Relaxed structures: In0.625Al0.375As/Al0.25Ga0.75As0.9375Sb0.0625 on InP(001)

Each layer is strained to the substrate's lattice, and an alloy is one quasirandom cell.

Bulk Al0.25Ga0.75As0.9375Sb0.0625, strained in its (001) plane (4 Al, 15 As, 12 Ga and 1 Sb atoms), relaxed in r2SCAN+rVV10:
32
Lattice="8.3226 0 0 0 8.3226 0 0 0 10.9957" pbc="T T T"
Al 0.102 0.002 0.6
Ga 4.074 0.002 0.622
Al 0.006 4.161 0.683
Ga 4.157 4.162 0.687
As 2.08 0.001 2.066
As 2.081 4.161 2.057
As 6.243 4.162 2.056
Sb 6.243 8.321 2.06
Ga 2.082 2.09 3.442
Ga 2.082 6.233 3.441
Ga 6.238 2.171 3.507
Ga 6.238 6.151 3.507
As 0.011 2.097 4.841
As 4.148 2.099 4.84
As 0.009 6.225 4.84
As 4.149 6.224 4.839
Ga 0.015 4.163 6.209
Ga 4.144 4.163 6.212
Al 0 8.32 6.187
Ga 4.162 8.321 6.188
As 6.242 0 7.555
As 2.081 4.159 7.563
As 6.24 4.162 7.561
As 2.081 8.322 7.556
Al 2.082 2.092 8.908
Ga 6.238 2.08 8.931
Ga 2.083 6.225 8.906
Ga 6.239 6.243 8.932
As 0.017 2.1 10.282
As 4.144 2.096 10.281
As 0.017 6.226 10.287
As 4.144 6.23 10.285

A superlattice of the two layers (13 Al, 46 As, 18 Ga, 17 In and 2 Sb atoms), relaxed in r2SCAN:
96
Lattice="8.3226 0 0 0 8.3226 0 0 0 34.3879" pbc="T T T"
In 0.009 0 0.722
In 4.148 0 0.719
Al 4.123 4.161 0.727
In 0.042 4.161 0.775
As 6.123 4.162 2.137
As 2.206 4.161 2.237
As 2.08 0 2.307
As 6.239 0 2.264
In 2.123 2.104 3.842
In 6.201 2.122 3.765
In 2.123 6.219 3.842
In 6.201 6.201 3.765
As 8.292 2.19 5.317
As 8.292 6.133 5.317
As 4.197 2.078 5.439
As 4.197 6.245 5.439
Al 4.205 0 6.771
In 8.267 0 6.762
Al 4.199 4.161 6.76
Al 8.278 4.161 6.753
As 2.079 4.161 8.002
As 2.184 0 8.119
As 6.237 4.161 8.188
As 6.123 0 8.305
In 2.122 2.12 9.619
Al 6.208 2.113 9.609
In 2.122 6.203 9.619
Al 6.208 6.21 9.609
As 8.22 2.078 10.991
As 8.22 6.245 10.991
As 4.275 2.194 11.122
As 4.275 6.129 11.122
In 4.204 0 12.569
In 8.283 0 12.564
Al 4.217 4.161 12.585
In 8.266 4.161 12.552
As 2.172 4.161 13.934
As 2.08 0 14.078
As 6.147 4.161 14.091
As 6.246 0 14.177
In 2.103 2.135 15.578
In 2.103 6.187 15.578
In 6.229 2.103 15.696
In 6.229 6.219 15.696
As 0.047 2.12 17.199
As 4.122 2.104 17.232
As 0.047 6.202 17.199
As 4.122 6.218 17.232
Al 0.121 0 18.461
Ga 4.054 0 18.528
Al 0.022 4.161 18.589
Ga 4.145 4.161 18.614
Sb 6.255 0 19.92
As 6.25 4.16 19.944
As 2.067 0 19.961
As 2.077 4.161 19.972
Ga 2.079 2.086 21.331
Ga 2.079 6.236 21.331
Ga 6.243 2.165 21.378
Ga 6.242 6.156 21.377
As 0.008 2.094 22.715
As 4.153 2.095 22.707
As 0.006 6.228 22.713
As 4.154 6.227 22.705
Al 0 8.32 24.047
Ga 4.164 8.321 24.047
Ga 0.013 4.163 24.068
Ga 4.148 4.163 24.069
As 2.081 0 25.4
As 6.244 -0.001 25.4
As 2.08 4.159 25.413
As 6.243 4.162 25.412
Al 2.078 2.088 26.746
Ga 2.08 6.23 26.744
Ga 6.241 2.077 26.765
Ga 6.242 6.246 26.766
As 0.015 2.09 28.114
As 4.146 2.093 28.095
As 0.015 6.236 28.12
As 4.146 6.234 28.101
Al 0.097 0.002 29.442
Ga 4.077 0.003 29.426
Al 0.002 4.161 29.481
Ga 4.159 4.162 29.475
As 2.082 4.162 30.825
As 6.239 4.162 30.838
As 2.098 0.001 30.873
Sb 6.224 8.321 30.891
Ga 2.097 2.108 32.218
Ga 2.097 6.216 32.217
Ga 6.216 2.192 32.307
Ga 6.216 6.13 32.308
As 0.021 2.107 33.567
As 4.13 2.191 33.648
As 4.129 6.132 33.648
As 0.021 6.216 33.568
